Relaxed structures from a DFT study of one Zr atom on free-standing pristine monolayer 1T-HfS2

They can include metastable forms and reference structures, such as a clean host or a free molecule. Learned potentials proposed many of the starting structures, and made any amorphous part.

A slab (16 Hf, 32 S and 1 Zr atoms), relaxed in r2SCAN+rVV10:
49
Lattice="14.5334 0 0 -7.2667 12.5863 0 0 0 17" pbc="T T F"
S 0.905 2.631 6.531
S 4.559 2.619 6.528
S 8.164 2.628 6.538
S 6.37 5.756 6.528
S 4.532 8.914 6.531
S 8.2 8.922 6.536
S -4.535 12.036 6.536
S 11.81 2.627 6.552
S -0.908 5.766 6.58
S 2.718 5.773 6.553
S 9.995 5.767 6.568
S -2.724 8.914 6.572
S 0.911 8.916 6.58
S -0.905 12.06 6.568
S 2.721 12.058 6.552
S 6.372 12.054 6.556
Hf -0.906 1.602 7.936
Hf 2.746 1.569 7.927
Hf 9.934 1.606 7.94
Hf 6.373 7.85 7.928
Hf 4.518 10.997 7.936
Hf 6.337 1.571 8.003
Hf -2.734 4.738 8.01
Hf 0.923 4.718 8.011
Hf 4.533 4.725 7.987
Hf 8.167 4.739 8.002
Hf -0.915 7.87 8.008
Hf 2.735 7.855 8.011
Hf 9.965 7.886 7.988
Hf -2.755 11.026 7.987
Hf 0.887 11.01 8.01
Hf 8.151 11.027 8.023
S 4.532 0.531 9.436
S 8.18 0.535 9.432
S -0.907 3.641 9.442
S 2.738 3.671 9.421
S 6.355 3.673 9.428
S 9.985 3.662 9.433
S -2.733 6.819 9.442
S 0.911 6.816 9.445
S 4.548 6.806 9.421
S 8.164 6.822 9.437
S -0.913 9.97 9.442
S 2.751 9.978 9.442
S 1.006 0.614 9.484
S 11.742 0.563 9.488
S 6.33 9.835 9.485
S -4.561 9.976 9.465
Zr 6.395 12.041 10.472

A slab (16 Hf, 32 S and 1 Zr atoms), relaxed in r2SCAN+rVV10:
49
Lattice="14.5334 0 0 -7.2667 12.5863 0 0 0 17" pbc="T T F"
S 0.906 2.666 6.526
S 4.586 2.676 6.514
S 11.76 2.676 6.516
S -0.918 5.809 6.528
S 2.73 5.809 6.527
S 6.371 5.769 6.515
S 9.975 5.77 6.516
S 8.174 8.912 6.452
S -2.728 8.96 6.529
S 0.906 8.968 6.528
S 4.54 8.96 6.528
S -4.503 12.128 6.452
S -0.88 12.14 6.517
S 2.692 12.14 6.517
S 6.315 12.129 6.451
S 8.173 2.666 6.572
Hf -6.361 11.057 7.765
Hf 2.787 1.645 7.878
Hf 13.559 1.645 7.881
Hf 6.365 7.842 7.88
Hf 9.982 7.842 7.883
Hf -2.672 11.097 7.883
Hf 4.485 11.097 7.883
Hf 6.374 1.625 8.025
Hf 9.972 1.626 8.025
Hf 8.174 4.744 8.025
Hf -2.714 4.771 7.991
Hf 0.907 4.765 7.967
Hf 4.528 4.771 7.99
Hf -0.909 7.909 7.968
Hf 2.722 7.908 7.968
Hf 0.907 11.04 7.992
S 0.908 0.633 9.423
S 4.509 0.552 9.398
S 11.836 0.552 9.399
S -0.908 3.696 9.4
S 2.722 3.696 9.399
S -2.742 6.873 9.401
S 0.907 6.861 9.405
S 4.556 6.872 9.4
S 8.172 6.896 9.398
S -4.493 9.979 9.428
S -0.928 10.015 9.402
S 2.74 10.015 9.401
S 6.304 9.976 9.426
S 8.173 0.56 9.456
S 6.348 3.72 9.454
S 9.997 3.719 9.455
Zr -6.363 11.061 10.549

A slab (16 Hf, 32 S and 1 Zr atoms), relaxed in r2SCAN+rVV10:
49
Lattice="14.5334 0 0 -7.2667 12.5863 0 0 0 17" pbc="T T F"
S 6.291 11.616 6.309
S 4.5 8.188 6.44
S 8.232 8.643 6.686
S -4.488 12.179 6.836
S -2.683 8.932 6.932
S 0.921 8.989 6.939
S 2.699 5.516 7.033
S 6.394 5.482 7.033
S 4.562 2.543 7.136
S -0.8 12.141 7.075
S 10.072 5.609 7.187
S -0.933 5.744 7.208
S 2.932 12.389 7.349
S 8.343 2.573 7.396
S 0.686 2.703 7.435
Hf 4.293 10.316 7.492
S 12.05 2.532 7.776
Hf 8.145 10.847 7.816
Hf 6.328 7.7 8.173
Hf 2.665 7.685 8.299
Hf -4.541 7.87 8.335
Hf -2.749 11.031 8.341
Hf -0.893 7.931 8.435
Zr 12.714 0 8.5
Hf 2.687 1.577 8.468
Hf 0.942 11.012 8.534
Hf 4.522 4.658 8.566
Hf 6.379 1.558 8.66
Hf 8.17 4.718 8.666
Hf 0.964 4.904 8.703
Hf -2.699 4.889 8.827
Hf 10.017 1.742 9.186
S 6.112 10.055 9.223
Hf -0.665 2.271 9.508
S 2.943 9.887 9.566
S -4.714 10.015 9.605
S 0.698 0.199 9.652
S 4.563 6.845 9.793
S 8.09 6.979 9.813
S 4.429 0.447 9.927
S -0.934 10.046 9.865
S -2.765 7.106 9.968
S 0.93 7.073 9.969
S 2.708 3.599 10.062
S 6.312 3.656 10.07
S 8.116 0.41 10.165
S 9.931 3.946 10.315
S -0.871 4.399 10.561
S 11.871 0.972 10.691

A slab (16 Hf, 32 S and 1 Zr atoms), relaxed in r2SCAN+rVV10:
49
Lattice="14.5334 0 0 -7.2667 12.5863 0 0 0 17" pbc="T T F"
S 1.302 2.949 6.635
S 6.273 11.556 6.634
S -4.562 12.073 6.86
S 4.695 2.708 6.981
S 8.178 8.739 6.981
S -2.733 8.861 6.979
S 0.923 8.907 7.025
S -0.865 12.096 6.979
Zr -0.38 1.268 7.083
S 2.788 5.803 7.086
S 4.544 8.843 7.085
S 8.279 2.625 7.188
S -0.961 5.691 7.161
S 6.427 5.729 7.159
S 10.041 5.676 7.188
S 2.766 12.147 7.16
S 12.05 2.483 7.615
Hf 2.873 1.638 8.238
Hf 8.192 10.852 8.239
Hf -2.738 11.022 8.335
Hf -0.909 7.917 8.444
Hf 0.864 10.987 8.444
Hf 6.364 1.567 8.511
Hf 0.985 4.825 8.507
Hf -4.533 7.865 8.511
Hf 2.735 7.862 8.528
Hf 4.491 10.895 8.506
Hf 4.604 4.734 8.588
Hf 6.376 7.804 8.588
Hf 8.202 4.705 8.682
Hf 9.856 1.502 8.76
Hf -2.733 4.872 8.762
S 0.66 0.668 9.34
S 4.447 0.515 9.825
Hf 13.119 1.866 9.783
S -4.581 10.049 9.825
S 2.7 3.569 9.858
S 0.915 6.864 9.948
S 2.688 9.936 9.948
S -0.964 9.997 9.866
S 6.434 10.037 9.859
S 8.051 0.436 10.038
S 6.337 3.625 10.045
S 4.55 6.812 10.015
S 8.204 6.859 10.045
S -2.71 6.97 10.038
S 10.028 3.649 10.144
S 11.481 0.227 10.366
S -0.815 4.103 10.366

A slab (16 Hf, 32 S and 1 Zr atoms), relaxed in r2SCAN+rVV10:
49
Lattice="14.5334 0 0 -7.2667 12.5863 0 0 0 17" pbc="T T F"
Zr 0.944 0.547 6.529
S 4.521 2.613 7.535
S 0.88 2.754 7.514
S -4.444 11.975 7.513
S 6.291 12.025 7.511
S 8.17 2.619 7.557
S 11.835 2.61 7.558
S -0.902 5.782 7.578
S 2.715 5.768 7.562
S 6.351 5.77 7.557
S 9.994 5.773 7.555
S -2.712 8.917 7.578
S 0.905 8.915 7.572
S 4.534 8.926 7.568
S 8.176 8.948 7.558
S -0.916 12.057 7.562
S 2.729 12.054 7.568
Hf 2.698 1.56 8.977
Hf 6.327 1.563 9.011
Hf 9.97 1.578 8.99
Hf -2.715 4.734 8.989
Hf 4.515 4.702 9.011
Hf 8.168 4.719 8.991
Hf 2.716 7.848 8.998
Hf 6.349 7.849 8.99
Hf -4.527 7.871 8.989
Hf -0.917 7.864 9.012
Hf 0.886 11.018 8.997
Hf 13.602 1.592 9.064
Hf 0.923 4.738 9.071
Hf -2.704 11.02 9.07
Hf 4.484 10.981 9.06
Hf 8.178 10.987 9.064
S 0.921 0.534 10.446
S 8.177 0.529 10.431
S 11.805 0.531 10.447
S 6.359 3.674 10.427
S 9.994 3.673 10.42
S -2.731 6.816 10.447
S 4.545 6.821 10.432
S 8.175 6.822 10.42
S 6.36 9.962 10.447
S 4.548 0.551 10.462
S -0.918 3.675 10.468
S 2.749 3.666 10.463
S 0.919 6.832 10.471
S -4.545 9.958 10.468
S -0.893 9.97 10.471
S 2.714 9.961 10.461

A slab (16 Hf, 32 S and 1 Zr atoms), relaxed in r2SCAN+rVV10:
49
Lattice="14.5334 0 0 -7.2667 12.5863 0 0 0 17" pbc="T T F"
Zr 11.838 0.525 6.501
S 11.838 2.757 7.441
S 2.638 11.996 7.441
S 6.504 11.996 7.441
S 0.893 2.598 7.509
S 4.571 2.617 7.504
S 8.249 2.598 7.509
S -0.885 5.777 7.517
S 2.748 5.774 7.504
S 6.393 5.774 7.504
S 10.026 5.776 7.518
S -2.696 8.917 7.52
S 0.929 8.918 7.517
S 8.212 8.919 7.518
S 4.571 8.968 7.51
S -4.51 12.055 7.518
S -0.882 12.056 7.518
Hf 2.743 1.571 8.943
Hf 6.399 1.571 8.943
Hf 0.928 4.714 8.943
Hf 4.571 4.721 8.927
Hf 8.213 4.713 8.943
Hf -4.519 7.864 8.949
Hf -0.872 7.864 8.949
Hf 2.756 7.88 8.943
Hf 6.385 7.88 8.943
Hf -2.696 11.022 8.949
Hf 10.071 1.546 8.993
Hf 13.604 1.546 8.994
Hf -2.696 4.759 9.012
Hf -6.295 10.995 9.014
Hf 0.905 10.995 9.013
Hf 4.571 11.072 8.994
S 0.933 0.531 10.393
S 4.571 0.532 10.384
S 8.208 0.531 10.393
S -0.878 3.666 10.393
S 2.753 3.672 10.367
S 6.388 3.672 10.367
S 10.018 3.667 10.393
S -2.696 6.829 10.414
S 0.943 6.816 10.384
S 4.57 6.82 10.367
S 8.199 6.816 10.384
S -4.503 9.96 10.415
S -0.889 9.96 10.414
S 2.76 9.967 10.393
S 6.381 9.967 10.393
S 11.838 0.526 10.499

A slab (16 Hf and 32 S atoms), relaxed in r2SCAN+rVV10:
48
Lattice="14.5334 0 0 -7.2667 12.5863 0 0 0 17" pbc="T T F"
S 0.938 2.624 7.064
S 4.571 2.624 7.065
S 8.203 2.624 7.064
S 11.838 2.623 7.063
S -0.879 5.77 7.063
S 2.754 5.77 7.065
S 6.387 5.77 7.065
S 10.02 5.77 7.064
S -2.696 8.917 7.064
S 0.938 8.916 7.063
S 4.571 8.916 7.064
S 8.203 8.917 7.064
S -4.513 12.064 7.064
S -0.879 12.064 7.064
S 2.754 12.063 7.063
S 6.388 12.063 7.063
Hf -0.88 1.575 8.499
Hf 2.754 1.575 8.501
Hf 6.388 1.575 8.501
Hf 10.021 1.574 8.497
Hf -2.696 4.722 8.501
Hf 0.937 4.721 8.501
Hf 4.571 4.721 8.5
Hf 8.204 4.721 8.501
Hf -4.513 7.867 8.498
Hf -0.878 7.867 8.498
Hf 2.754 7.868 8.501
Hf 6.387 7.868 8.501
Hf -6.327 11.014 8.502
Hf -2.696 11.015 8.498
Hf 0.937 11.014 8.501
Hf 4.571 11.015 8.498
S 0.936 0.525 9.936
S 4.571 0.525 9.936
S 8.204 0.526 9.936
S 11.838 0.526 9.935
S -0.88 3.672 9.936
S 2.753 3.672 9.937
S 6.387 3.672 9.937
S 10.021 3.672 9.935
S -2.696 6.819 9.935
S 0.937 6.819 9.936
S 4.57 6.819 9.937
S 8.205 6.819 9.936
S -4.512 9.965 9.936
S -0.879 9.966 9.935
S 2.754 9.967 9.936
S 6.387 9.967 9.936
